Relaxed point defects in TbRu2P2 (I4/mmm)

Each is one defect in a periodic cell, named by the atoms that it adds and removes. Nearby atoms may have rearranged, and its site needn't be the most stable one. Unless it was free, the lattice is the bulk crystal's, which may come from another functional.

One interstitial H atom (HP4Ru4Tb2), relaxed in r2SCAN with the lattice free:
11
Lattice="0 0 9.6213 2.0228 -2.0413 -14.432 4.0438 4.0807 0" pbc="T T T"
P 3.984 0.174 -13.23
P 1.996 -1.98 -10.88
P 6.022 2.001 -8.42
P 3.966 0.074 -6.069
Tb 5.931 2.161 -4.878
Ru 1.97 0.068 -2.428
Ru 3.992 2.108 -2.37
H 1.97 0.068 0.575
Ru 1.97 0.068 2.258
Ru 3.992 2.108 2.329
Tb 2.052 2.055 4.743
